Relaxed crystal structures

Ba2GaNbO6 (Fm-3m), relaxed in HSE06:
{"group": "Fm-3m", "cell": {"a": 8.042}, "sites": [["Ba", "8c", 0.25, 0.25, 0.25], ["Ga", "4a", 0, 0, 0], ["Nb", "4b", 0.5, 0.5, 0.5], ["O", "24e", 0.2524, 0, 0]]}

Ca2RhNbO6 (P21/c), relaxed in HSE06:
{"group": "P2_1/n", "cell": {"a": 5.413, "b": 5.554, "c": 7.726, "beta": 89.55}, "sites": [["Ca", "4e", 0.9878, 0.0503, 0.2477], ["Rh", "2c", 0, 0.5, 0], ["Nb", "2b", 0.5, 0, 0], ["O", "4e", 0.0891, 0.4733, 0.2535], ["O", "4e", 0.6998, 0.2891, 0.0481], ["O", "4e", 0.7072, 0.2985, 0.4564]]}

Ba2RhNbO6 (Fm-3m), relaxed in HSE06:
{"group": "Fm-3m", "cell": {"a": 8.063}, "sites": [["Ba", "8c", 0.25, 0.25, 0.25], ["Rh", "4a", 0, 0, 0], ["Nb", "4b", 0.5, 0.5, 0.5], ["O", "24e", 0.2544, 0, 0]]}

Ba2IrNbO6 (Fm-3m), relaxed in HSE06:
{"group": "Fm-3m", "cell": {"a": 8.081}, "sites": [["Ba", "8c", 0.25, 0.25, 0.25], ["Ir", "4a", 0, 0, 0], ["Nb", "4b", 0.5, 0.5, 0.5], ["O", "24e", 0.2549, 0, 0]]}

Ba2IrNbO6 (P63/mmc), relaxed in HSE06:
{"group": "P6_3/mmc", "cell": {"a": 5.736, "c": 19.238}, "sites": [["Ba", "2a", 0, 0, 0], ["Ba", "2c", "1/3", "2/3", 0.25], ["Ba", "4f", "1/3", "2/3", 0.6396], ["Ir", "4e", 0, 0, 0.1782], ["Nb", "4f", "1/3", "2/3", 0.0623], ["O", "6g", 0.5, 0, 0], ["O", "6h", 0.8494, 0.6988, 0.25], ["O", "12k", 0.1714, 0.3428, 0.1176]]}

Ba2IrNbO6 (P63mc), relaxed in HSE06:
{"group": "P6_3mc", "cell": {"a": 5.761, "c": 18.891}, "sites": [["Ba", "2a", 0, 0, 0], ["Ba", "2b", "1/3", "2/3", 0.2451], ["Ba", "2b", "1/3", "2/3", 0.6312], ["Ba", "2b", "1/3", "2/3", 0.8699], ["Nb", "2b", "1/3", "2/3", 0.0562], ["Ir", "2a", 0, 0, 0.1785], ["Nb", "2a", 0, 0, 0.3178], ["Ir", "2b", "1/3", "2/3", 0.4353], ["O", "6c", 0.4961, 0.5039, -0.0037], ["O", "6c", 0.8445, 0.1555, 0.2485], ["O", "6c", 0.1713, 0.8287, 0.1169], ["O", "6c", 0.1648, 0.8352, 0.3731]]}
